Relaxed point defects in TlErSe2 (R-3m)

Each is one defect in a periodic cell, named by the atoms that it adds and removes. Nearby atoms may have rearranged, and its site needn't be the most stable one. Unless it was free, the lattice is the bulk crystal's, which may come from another functional.

Er in place of one Se atom (Er13Se23Tl12, charge +3), relaxed in r2SCAN+rVV10:
48
Lattice="-8.1794 2.3612 -7.7004 -2.0448 -8.2641 -7.7004 -10.2242 1.1806 7.7004" pbc="T T T"
Er -10.195 -3.427 -11.621
Se -6.15 -5.902 -9.973
Se -8.187 -2.375 -9.975
Se -12.193 -2.296 -10.026
Tl -8.379 -4.836 -7.822
Tl -6.221 -1.177 -7.755
Tl -10.109 -1.055 -7.765
Tl -4.131 -4.797 -7.748
Tl -16.325 -4.65 -7.692
Tl -12.062 -4.129 -7.603
Se -6.064 -3.501 -5.458
Se -12.3 -0.02 -5.502
Se -8.063 -7.085 -5.401
Se -4.004 -7.056 -5.415
Se -18.423 -3.551 -5.38
Se -14.292 -3.519 -5.411
Se -10.164 -3.446 -5.399
Se -8.112 0.059 -5.414
Er -10.292 1.143 -4.144
Er -10.131 -5.851 -3.879
Er -6.051 -5.821 -3.884
Er -12.28 -2.361 -3.862
Er -8.069 -2.331 -3.881
Er -4.02 -2.318 -3.868
Er -14.318 1.17 -3.86
Er -6.02 1.151 -3.922
Er -14.267 -5.854 -3.837
Er -16.374 -2.371 -3.845
Se -12.202 -4.695 -2.313
Se -8.119 -4.69 -2.322
Se -14.329 -1.189 -2.32
Se -6.042 -1.143 -2.324
Se -1.962 -1.135 -2.318
Se -10.151 -1.037 -2.265
Se -16.299 2.405 -2.311
Se -12.111 2.355 -2.268
Er -10.307 1.14 -0.603
Tl -12.184 -7.036 -0.063
Tl -3.924 0.039 -0.066
Tl -10.146 -3.547 0.004
Tl -6.139 -3.539 -0.038
Tl -12.872 -0.351 0.118
Tl -7.57 -0.104 0.097
Se -10.175 1.211 2.162
Se -12.185 -2.352 2.264
Se -8.142 -2.352 2.288
Se -14.265 1.25 2.258
Er -10.153 -1.16 3.862

Er in place of one Se atom (Er13Se23Tl12, charge +5), relaxed in r2SCAN+rVV10:
48
Lattice="-8.1794 2.3612 -7.7004 -2.0448 -8.2641 -7.7004 -10.2242 1.1806 7.7004" pbc="T T T"
Se -11.889 -4.892 -12.647
Er -9.882 -3.121 -12.155
Se -8.299 -2.499 -10.056
Se -12.2 -2.325 -10.091
Se -6.211 -5.939 -9.972
Er -11.767 -4.851 -9.822
Tl -16.248 -4.722 -7.75
Tl -10.167 -1.228 -7.718
Tl -8.2 -4.773 -7.516
Tl -12.272 -4.718 -6.899
Se -12.484 -0.202 -5.558
Se -18.258 -3.598 -5.533
Se -6.128 -3.551 -5.514
Se -8.164 -7.16 -5.431
Se -14.28 -3.592 -5.362
Se -8.106 -0.017 -5.413
Se -10.202 -3.546 -5.338
Er -10.447 0.761 -4.256
Er -5.922 1.092 -4.056
Er -6.224 -5.846 -4.022
Er -4.061 -2.287 -3.943
Er -14.385 1.096 -3.854
Er -10.17 -5.931 -3.775
Er -16.339 -2.4 -3.799
Er -8.112 -2.347 -3.82
Er -14.293 -5.944 -3.738
Er -12.281 -2.441 -3.734
Se -12.11 2.339 -2.397
Se -8.092 -4.756 -2.333
Se -2.06 -1.248 -2.254
Se -10.18 -1.111 -2.308
Se -6.078 -1.12 -2.313
Se -12.233 -4.775 -2.214
Se -14.311 -1.223 -2.2
Se -16.303 2.335 -2.21
Tl -10.119 -3.527 -0.167
Tl -14.31 -3.617 -0.111
Tl -6.234 -3.595 -0.062
Tl -4.068 -0.034 -0.135
Tl -12.199 0.13 -0.119
Tl -16.365 -0.029 -0.043
Tl -18.384 3.492 -0.046
Tl -8.177 -0.074 0.197
Se -12.213 -2.017 2.047
Se -14.208 1.187 2.18
Se -8.204 -2.372 2.301
Se -10.184 1.178 2.354
Er -10.175 -1.127 3.938

Er in place of one Se atom (Er13Se23Tl12, charge -1, atomic moments summing to 2.5 μB), relaxed in r2SCAN+rVV10:
48
Lattice="-8.1794 2.3612 -7.7004 -2.0448 -8.2641 -7.7004 -10.2242 1.1806 7.7004" pbc="T T T"
Er -10.127 -3.428 -12.132
Se -12.118 -2.456 -10.253
Se -8.336 -2.482 -10.099
Se -6.183 -5.937 -9.96
Er -11.162 -5.05 -9.574
Tl -8.37 -4.898 -7.834
Tl -4.191 -4.719 -7.763
Tl -16.184 -4.79 -7.719
Tl -10.274 -1.41 -7.721
Tl -6.156 -1.332 -7.69
Tl -12.429 -4.635 -7.044
Se -4.081 -7.159 -5.62
Se -18.224 -3.599 -5.575
Se -12.298 -0.11 -5.453
Se -8.093 -0.12 -5.501
Se -8.207 -7.121 -5.388
Se -6.119 -3.545 -5.423
Se -14.35 -3.558 -5.253
Se -10.205 -3.601 -5.276
Er -10.15 1.033 -4.086
Er -6.099 -5.924 -3.991
Er -4.06 -2.35 -3.926
Er -16.377 -2.352 -3.765
Er -12.254 -2.397 -3.754
Er -8.125 -2.41 -3.818
Er -14.233 1.166 -3.828
Er -6.24 1.227 -3.812
Er -14.332 -5.964 -3.74
Er -10.173 -5.948 -3.73
Se -11.993 2.384 -2.416
Se -8.062 -4.784 -2.261
Se -10.213 -1.216 -2.34
Se -6.085 -1.211 -2.34
Se -12.255 -4.768 -2.175
Se -2.068 -1.263 -2.225
Se -14.271 -1.17 -2.216
Se -16.281 2.29 -2.204
Tl -8.238 0.398 -0.493
Tl -10.044 -3.391 -0.042
Tl -6.225 -3.413 0.026
Tl -4.223 -0.014 -0.003
Tl -12.061 0.222 -0.027
Tl -18.359 3.433 -0.048
Se -12.192 -2.137 2.083
Se -14.343 1.22 2.298
Se -8.133 -2.374 2.4
Se -10.184 1.186 2.438
Er -10.191 -1.195 3.905

Er in place of one Se atom (Er13Se23Tl12, charge -3, atomic moments summing to 1.3 μB), loosely relaxed in r2SCAN+rVV10:
48
Lattice="-8.1794 2.3612 -7.7004 -2.0448 -8.2641 -7.7004 -10.2242 1.1806 7.7004" pbc="T T T"
Er -10.145 -3.439 -12.205
Se -12.134 -2.448 -10.414
Se -8.396 -2.548 -10.087
Se -6.195 -5.934 -9.852
Er -11.243 -4.978 -9.564
Tl -8.548 -4.884 -7.777
Tl -15.992 -4.881 -7.68
Tl -10.401 -1.651 -7.667
Tl -6.122 -1.281 -7.66
Tl -8.143 2.172 -7.707
Tl -14.251 -1.27 -7.629
Tl -12.59 -4.326 -7.233
Se -4.112 -7.174 -5.701
Se -18.214 -3.641 -5.536
Se -6.166 -3.541 -5.472
Se -8.281 -7.135 -5.358
Se -12.302 -0.13 -5.419
Se -8.048 -0.123 -5.431
Se -10.217 -3.674 -5.162
Se -14.368 -3.622 -5.101
Er -6.137 -5.928 -4.068
Er -10.134 1.052 -4.082
Er -4.054 -2.345 -3.989
Er -8.139 -2.433 -3.792
Er -14.236 1.151 -3.811
Er -16.394 -2.369 -3.708
Er -12.261 -2.408 -3.724
Er -6.241 1.213 -3.704
Er -14.328 -5.997 -3.624
Er -10.176 -5.962 -3.608
Se -12.032 2.405 -2.52
Se -10.211 -1.213 -2.356
Se -6.066 -1.306 -2.336
Se -8.012 -4.813 -2.222
Se -2.12 -1.326 -2.177
Se -14.277 -1.166 -2.193
Se -16.28 2.246 -2.153
Se -12.246 -4.761 -2.057
Tl -8.289 0.619 -0.621
Tl -14.364 -3.472 -0.043
Tl -9.968 -3.306 0.004
Tl -4.359 -0.052 0.003
Tl -11.602 0.575 0.041
Se -12.16 -2.109 2.067
Se -8.146 -2.402 2.447
Se -14.342 1.254 2.364
Se -10.174 1.175 2.644
Er -10.211 -1.227 3.974

Er in place of one Se atom (Er13Se23Tl12, charge +2, atomic moments summing to 0.6 μB), relaxed in r2SCAN+rVV10:
48
Lattice="-8.1794 2.3612 -7.7004 -2.0448 -8.2641 -7.7004 -10.2242 1.1806 7.7004" pbc="T T T"
Er -10.191 -3.461 -11.618
Se -12.193 -2.273 -10.092
Se -6.16 -5.901 -9.964
Se -8.191 -2.386 -9.963
Tl -8.422 -4.859 -7.82
Tl -10.139 -1.084 -7.752
Tl -4.122 -4.76 -7.737
Tl -16.298 -4.653 -7.711
Tl -6.188 -1.186 -7.738
Tl -12.119 -4.05 -7.609
Se -6.102 -3.522 -5.486
Se -12.273 -0.006 -5.477
Se -8.077 -7.071 -5.391
Se -4.008 -7.052 -5.433
Se -18.412 -3.546 -5.405
Se -14.314 -3.526 -5.395
Se -10.155 -3.461 -5.388
Se -8.112 0.051 -5.429
Er -10.261 1.161 -4.091
Er -10.131 -5.85 -3.866
Er -6.051 -5.837 -3.888
Er -12.267 -2.359 -3.867
Er -8.081 -2.322 -3.88
Er -4.017 -2.318 -3.946
Er -14.308 1.179 -3.867
Er -6.049 1.171 -3.917
Er -14.272 -5.85 -3.827
Er -16.379 -2.372 -3.844
Se -14.319 -1.185 -2.356
Se -6.018 -1.155 -2.388
Se -12.205 -4.695 -2.302
Se -8.107 -4.684 -2.311
Se -1.985 -1.147 -2.326
Se -10.153 -1.046 -2.266
Se -16.3 2.403 -2.302
Se -12.12 2.356 -2.271
Er -10.269 1.164 -0.538
Tl -12.198 -7.045 -0.052
Tl -3.959 0.029 -0.054
Tl -10.134 -3.526 -0.012
Tl -6.079 -3.5 -0.026
Tl -12.873 -0.349 0.117
Tl -7.533 -0.188 0.083
Se -10.183 1.204 2.205
Se -12.154 -2.377 2.261
Se -8.163 -2.367 2.305
Se -14.273 1.289 2.259
Er -10.155 -1.171 3.875

Er in place of one Se atom (Er13Se23Tl12, charge +4, atomic moments summing to 0.5 μB), relaxed in r2SCAN+rVV10:
48
Lattice="-8.1794 2.3612 -7.7004 -2.0448 -8.2641 -7.7004 -10.2242 1.1806 7.7004" pbc="T T T"
Er -10.188 -3.383 -11.657
Se -6.138 -5.898 -10.017
Se -8.177 -2.365 -10.017
Se -12.184 -2.322 -9.994
Tl -4.118 -4.843 -7.767
Tl -10.109 -1.054 -7.794
Tl -6.252 -1.143 -7.768
Tl -16.349 -4.663 -7.719
Tl -8.171 -4.715 -7.616
Tl -12.083 -4.172 -7.474
Se -6.078 -3.509 -5.451
Se -12.335 -0.04 -5.524
Se -8.057 -7.088 -5.387
Se -4 -7.054 -5.398
Se -18.426 -3.554 -5.392
Se -14.263 -3.513 -5.448
Se -10.164 -3.437 -5.388
Se -8.11 0.062 -5.397
Er -10.332 1.119 -4.191
Er -5.979 1.132 -3.958
Er -14.267 -5.861 -3.859
Er -10.133 -5.851 -3.86
Er -6.044 -5.829 -3.857
Er -16.375 -2.369 -3.879
Er -8.072 -2.32 -3.856
Er -12.282 -2.354 -3.846
Er -4.025 -2.322 -3.835
Er -14.314 1.164 -3.846
Se -12.216 -4.703 -2.321
Se -8.127 -4.693 -2.32
Se -14.346 -1.2 -2.293
Se -6.059 -1.125 -2.291
Se -1.96 -1.132 -2.331
Se -10.157 -1.032 -2.273
Se -12.109 2.343 -2.273
Se -16.315 2.397 -2.321
Er -10.307 1.135 -0.629
Tl -12.198 -7.043 -0.057
Tl -6.161 -3.552 -0.082
Tl -3.921 0.037 -0.093
Tl -10.169 -3.562 -0.017
Tl -12.848 -0.338 0.085
Tl -7.61 -0.097 0.224
Se -10.169 1.215 2.14
Se -12.223 -2.324 2.23
Se -8.128 -2.326 2.249
Se -14.258 1.204 2.227
Er -10.164 -1.159 3.84

Er in place of one Se atom (Er13Se23Tl12, charge -2, atomic moments summing to 0.6 μB), loosely relaxed in r2SCAN+rVV10:
48
Lattice="-8.1794 2.3612 -7.7004 -2.0448 -8.2641 -7.7004 -10.2242 1.1806 7.7004" pbc="T T T"
Er -10.149 -3.469 -12.178
Se -12.135 -2.473 -10.419
Se -8.405 -2.602 -10.048
Se -6.17 -5.971 -9.862
Er -11.228 -5.017 -9.528
Tl -8.587 -5.009 -7.734
Tl -16.053 -4.755 -7.7
Tl -10.429 -1.609 -7.7
Tl -6.121 -1.244 -7.674
Tl -8.153 2.216 -7.728
Tl -12.622 -4.293 -7.227
Se -4.129 -7.161 -5.726
Se -18.196 -3.631 -5.541
Se -6.185 -3.565 -5.534
Se -8.061 -0.09 -5.468
Se -8.273 -7.155 -5.355
Se -12.339 -0.132 -5.403
Se -10.254 -3.641 -5.175
Se -16.324 -0.062 -5.178
Se -14.324 -3.59 -5.084
Er -10.182 1.081 -4.172
Er -6.142 -5.925 -4.073
Er -4.037 -2.375 -4.025
Er -8.143 -2.411 -3.854
Er -14.239 1.151 -3.767
Er -6.174 1.186 -3.783
Er -16.382 -2.396 -3.669
Er -12.239 -2.381 -3.661
Er -14.298 -6 -3.649
Er -10.187 -5.949 -3.627
Se -12.002 2.407 -2.482
Se -6.056 -1.291 -2.416
Se -10.145 -1.089 -2.364
Se -8.013 -4.775 -2.268
Se -2.131 -1.33 -2.198
Se -12.227 -4.752 -2.062
Se -14.261 -1.154 -2.147
Se -16.275 2.28 -2.134
Tl -8.232 0.365 -0.382
Tl -14.336 -3.487 -0.047
Tl -9.918 -3.239 0.001
Tl -4.327 -0.079 -0.031
Tl -6.176 -3.464 0.06
Tl -11.782 0.485 0.102
Se -12.132 -2.147 2.07
Se -14.289 1.243 2.302
Se -10.159 1.134 2.621
Er -10.208 -1.249 4.017

Er in place of one Se atom (Er13Se23Tl12, charge -4, atomic moments summing to 0.6 μB), loosely relaxed in r2SCAN+rVV10:
48
Lattice="-8.1794 2.3612 -7.7004 -2.0448 -8.2641 -7.7004 -10.2242 1.1806 7.7004" pbc="T T T"
Er -10.164 -3.553 -12.287
Se -12.077 -2.503 -10.458
Se -8.46 -2.64 -10.092
Se -6.185 -5.966 -9.858
Er -11.192 -5.023 -9.532
Tl -8.534 -4.969 -7.754
Tl -15.962 -4.823 -7.681
Tl -10.46 -1.663 -7.686
Tl -6.129 -1.301 -7.663
Tl -8.155 2.206 -7.715
Tl -12.605 -4.275 -7.245
Se -4.203 -7.173 -5.8
Se -18.149 -3.639 -5.554
Se -6.166 -3.556 -5.477
Se -8.049 -0.125 -5.466
Se -12.31 -0.086 -5.423
Se -8.299 -7.146 -5.307
Se -10.221 -3.686 -5.167
Se -14.364 -3.624 -5.092
Se -16.322 -0.039 -5.128
Er -6.115 -5.932 -4.062
Er -10.086 1.114 -4.096
Er -4.03 -2.374 -4.028
Er -12.26 -2.382 -3.753
Er -8.143 -2.423 -3.81
Er -16.397 -2.391 -3.669
Er -14.208 1.162 -3.747
Er -6.268 1.224 -3.715
Er -14.326 -6.017 -3.638
Er -10.192 -5.948 -3.576
Se -11.991 2.409 -2.497
Se -6.031 -1.308 -2.417
Se -10.22 -1.173 -2.421
Se -8.002 -4.794 -2.242
Se -2.147 -1.334 -2.162
Se -14.252 -1.174 -2.174
Se -12.268 -4.749 -2.066
Se -16.282 2.257 -2.105
Tl -8.295 0.479 -0.571
Tl -14.344 -3.463 -0.04
Tl -9.814 -3.08 0.001
Tl -4.491 -0.027 0.004
Tl -6.21 -3.434 0.065
Tl -11.606 0.575 0.082
Se -12.119 -2.152 2.079
Se -14.328 1.247 2.319
Se -10.158 1.125 2.675
Er -10.236 -1.267 4.046

Tl in place of one Se atom (Er12Se23Tl13, charge +1, atomic moments summing to 1 μB), relaxed in r2SCAN+rVV10:
48
Lattice="-8.1794 2.3612 -7.7004 -2.0448 -8.2641 -7.7004 -10.2242 1.1806 7.7004" pbc="T T T"
Er -10.25 -3.421 -11.711
Se -6.204 -5.932 -10.004
Se -8.247 -2.42 -10
Se -12.262 -2.346 -10.037
Tl -10.111 -5.856 -9.581
Tl -10.232 -1.22 -7.773
Tl -16.308 -4.705 -7.721
Tl -6.161 -1.201 -7.745
Tl -12.313 -4.641 -7.601
Tl -8.142 -4.707 -7.425
Se -18.412 -3.546 -5.454
Se -12.327 -0.032 -5.476
Se -8.188 -7.096 -5.405
Se -4.087 -7.091 -5.449
Se -14.325 -3.523 -5.375
Se -10.238 -3.541 -5.406
Se -6.143 -3.545 -5.434
Se -8.186 0.015 -5.443
Er -10.35 1.115 -4.042
Er -6.033 1.098 -4.012
Er -6.126 -5.91 -3.851
Er -4.074 -2.352 -3.871
Er -8.181 -2.348 -3.851
Er -14.303 -5.903 -3.844
Er -10.223 -5.902 -3.825
Er -16.387 -2.378 -3.828
Er -12.286 -2.37 -3.822
Er -14.332 1.17 -3.82
Se -12.278 -4.716 -2.256
Se -8.172 -4.717 -2.288
Se -14.321 -1.185 -2.251
Se -6.118 -1.183 -2.338
Se -2.057 -1.188 -2.281
Se -10.201 -1.094 -2.322
Se -16.359 2.348 -2.255
Se -12.195 2.338 -2.32
Tl -6.156 -3.557 -0.07
Tl -12.202 0.039 -0.064
Tl -4.13 0.015 -0.077
Tl -14.34 -3.55 -0.044
Tl -10.183 -3.503 -0.021
Tl -8.13 -0.085 0.112
Se -12.256 -2.304 2.202
Se -14.254 1.16 2.198
Se -8.171 -2.38 2.326
Se -10.2 1.19 2.288
Er -10.22 -1.176 3.86
Tl -10.231 1.176 7.679

Tl in place of one Se atom (Er12Se23Tl13, charge -1, atomic moments summing to 1.1 μB), relaxed in r2SCAN+rVV10:
48
Lattice="-8.1794 2.3612 -7.7004 -2.0448 -8.2641 -7.7004 -10.2242 1.1806 7.7004" pbc="T T T"
Er -10.249 -3.474 -11.574
Se -6.108 -5.936 -9.978
Se -12.311 -2.302 -10.022
Se -8.201 -2.332 -9.977
Tl -10.211 -5.903 -9.7
Tl -12.298 -4.638 -7.885
Tl -8.21 -4.762 -7.719
Tl -20.441 -4.716 -7.693
Tl -16.29 -4.685 -7.68
Tl -4.104 -4.727 -7.717
Tl -14.331 -1.183 -7.682
Tl -10.236 -1.234 -7.724
Tl -6.15 -1.196 -7.716
Se -8.196 -7.094 -5.423
Se -4.092 -7.085 -5.437
Se -18.417 -3.551 -5.388
Se -10.24 -3.551 -5.429
Se -14.345 -3.529 -5.362
Se -6.124 -3.537 -5.436
Se -12.292 -0.007 -5.438
Se -8.179 0.009 -5.425
Er -14.287 -5.907 -3.851
Er -10.224 -5.902 -3.857
Er -6.147 -5.902 -3.88
Er -12.281 -2.373 -3.855
Er -8.184 -2.373 -3.881
Er -4.067 -2.348 -3.898
Er -6.079 1.124 -3.865
Er -10.265 1.163 -3.876
Er -16.374 -2.371 -3.795
Er -14.333 1.176 -3.85
Se -12.259 -4.725 -2.263
Se -8.174 -4.719 -2.291
Se -10.245 -1.202 -2.326
Se -6.103 -1.25 -2.326
Se -2.05 -1.183 -2.271
Se -16.359 2.372 -2.259
Se -12.302 2.356 -2.317
Se -14.304 -1.176 -2.247
Tl -8.114 -0.089 -0.186
Tl -10.151 -3.488 0.021
Tl -4.152 0.025 -0.027
Tl -12.176 0.053 0.002
Se -12.249 -2.335 2.242
Se -14.284 1.189 2.24
Se -8.184 -2.399 2.35
Se -10.197 1.193 2.285
Er -10.215 -1.16 3.854

Tl in place of one Se atom (Er12Se23Tl13, charge -3), relaxed in r2SCAN+rVV10:
48
Lattice="-8.1794 2.3612 -7.7004 -2.0448 -8.2641 -7.7004 -10.2242 1.1806 7.7004" pbc="T T T"
Er -10.228 -3.575 -11.493
Se -6.073 -5.968 -9.991
Se -12.284 -2.283 -10.038
Se -8.209 -2.28 -9.985
Tl -10.247 -5.92 -9.703
Tl -12.326 -4.695 -7.978
Tl -8.182 -4.741 -7.936
Tl -20.423 -4.706 -7.67
Tl -16.222 -4.682 -7.672
Tl -4.171 -4.718 -7.691
Tl -10.253 -1.301 -7.682
Tl -6.173 -1.266 -7.688
Tl -14.328 -1.197 -7.679
Se -4.112 -7.079 -5.45
Se -12.296 -0.011 -5.459
Se -8.183 -0.019 -5.453
Se -8.197 -7.077 -5.409
Se -10.226 -3.559 -5.416
Se -18.37 -3.523 -5.414
Se -6.093 -3.517 -5.382
Se -14.376 -3.52 -5.319
Er -14.292 -5.913 -3.859
Er -6.132 -5.899 -3.878
Er -12.284 -2.377 -3.882
Er -8.172 -2.36 -3.88
Er -4.04 -2.331 -3.916
Er -14.337 1.175 -3.874
Er -10.225 -5.902 -3.847
Er -16.38 -2.373 -3.754
Er -10.215 1.186 -3.805
Er -6.163 1.19 -3.794
Se -10.28 -1.235 -2.355
Se -12.254 -4.727 -2.26
Se -8.167 -4.714 -2.294
Se -6.075 -1.235 -2.337
Se -2.041 -1.177 -2.26
Se -12.344 2.34 -2.349
Se -16.358 2.376 -2.255
Se -14.289 -1.169 -2.235
Tl -8.19 -0.072 -0.28
Tl -10.123 -3.44 0.029
Tl -12.128 0.08 0.048
Tl -4.219 0.052 0.019
Se -12.23 -2.348 2.232
Se -14.283 1.208 2.228
Se -10.184 1.2 2.302
Se -8.19 -2.425 2.383
Er -10.221 -1.16 3.845

Tl in place of one Se atom (Er12Se23Tl13, charge +2, atomic moments summing to 0.5 μB), relaxed in r2SCAN+rVV10:
48
Lattice="-8.1794 2.3612 -7.7004 -2.0448 -8.2641 -7.7004 -10.2242 1.1806 7.7004" pbc="T T T"
Er -10.225 -3.388 -11.829
Se -6.275 -5.94 -10.032
Se -8.28 -2.466 -10.029
Se -12.186 -2.428 -10.049
Tl -10.11 -5.854 -9.45
Tl -16.306 -4.716 -7.763
Tl -4.137 -4.724 -7.753
Tl -10.229 -1.218 -7.765
Tl -6.165 -1.224 -7.756
Tl -12.348 -4.688 -7.417
Tl -8.072 -4.662 -7.353
Se -4.084 -7.094 -5.464
Se -18.391 -3.533 -5.513
Se -12.354 -0.048 -5.5
Se -8.188 0.015 -5.463
Se -8.187 -7.089 -5.399
Se -14.321 -3.536 -5.395
Se -10.231 -3.544 -5.4
Se -6.113 -3.529 -5.383
Er -10.373 1.098 -4.097
Er -5.997 1.102 -4.136
Er -14.314 -5.905 -3.824
Er -10.213 -5.897 -3.803
Er -6.11 -5.917 -3.843
Er -16.4 -2.386 -3.842
Er -12.284 -2.366 -3.82
Er -4.074 -2.353 -3.824
Er -8.178 -2.331 -3.843
Er -14.325 1.17 -3.817
Se -6.15 -1.071 -2.351
Se -12.29 -4.71 -2.258
Se -8.161 -4.711 -2.287
Se -14.335 -1.194 -2.268
Se -2.058 -1.188 -2.264
Se -10.191 -1.069 -2.334
Se -16.358 2.337 -2.256
Se -12.157 2.334 -2.331
Tl -6.159 -3.554 -0.08
Tl -10.191 -3.496 -0.062
Tl -12.206 0.035 -0.119
Tl -4.125 0.019 -0.063
Tl -8.19 -0.098 0.282
Se -12.264 -2.263 2.177
Se -14.224 1.135 2.172
Se -8.177 -2.373 2.312
Se -10.216 1.183 2.314
Er -10.226 -1.183 3.879
Tl -10.233 1.177 7.663

Tl in place of one Se atom (Er12Se23Tl13, charge -2, atomic moments summing to 0.6 μB), relaxed in r2SCAN+rVV10:
48
Lattice="-8.1794 2.3612 -7.7004 -2.0448 -8.2641 -7.7004 -10.2242 1.1806 7.7004" pbc="T T T"
Er -10.247 -3.543 -11.554
Se -12.294 -2.279 -10.073
Se -6.122 -5.958 -9.963
Se -8.225 -2.33 -9.96
Tl -10.259 -5.93 -9.68
Tl -12.36 -4.639 -7.94
Tl -8.28 -4.799 -7.751
Tl -20.431 -4.71 -7.677
Tl -16.222 -4.659 -7.674
Tl -4.096 -4.729 -7.711
Tl -10.273 -1.265 -7.708
Tl -14.33 -1.199 -7.688
Tl -6.147 -1.185 -7.712
Se -4.106 -7.083 -5.461
Se -6.123 -3.534 -5.463
Se -8.187 -0.008 -5.459
Se -8.203 -7.098 -5.413
Se -10.249 -3.553 -5.418
Se -18.366 -3.521 -5.423
Se -12.286 -0.004 -5.432
Se -14.363 -3.516 -5.298
Er -4.049 -2.339 -3.954
Er -6.138 -5.897 -3.898
Er -8.176 -2.366 -3.9
Er -6.14 1.16 -3.855
Er -14.291 -5.906 -3.839
Er -10.227 -5.903 -3.848
Er -12.285 -2.365 -3.849
Er -14.327 1.169 -3.845
Er -10.221 1.186 -3.839
Er -16.378 -2.373 -3.747
Se -6.076 -1.245 -2.373
Se -8.16 -4.71 -2.309
Se -10.245 -1.207 -2.346
Se -2.061 -1.189 -2.272
Se -12.308 2.357 -2.342
Se -12.252 -4.725 -2.248
Se -14.289 -1.166 -2.211
Se -16.356 2.378 -2.246
Tl -8.149 -0.128 -0.234
Tl -10.098 -3.451 0.027
Tl -4.193 0.008 -0.01
Tl -12.12 0.086 0.042
Se -12.216 -2.349 2.22
Se -14.274 1.219 2.217
Se -10.191 1.195 2.312
Se -8.181 -2.419 2.404
Er -10.215 -1.163 3.866
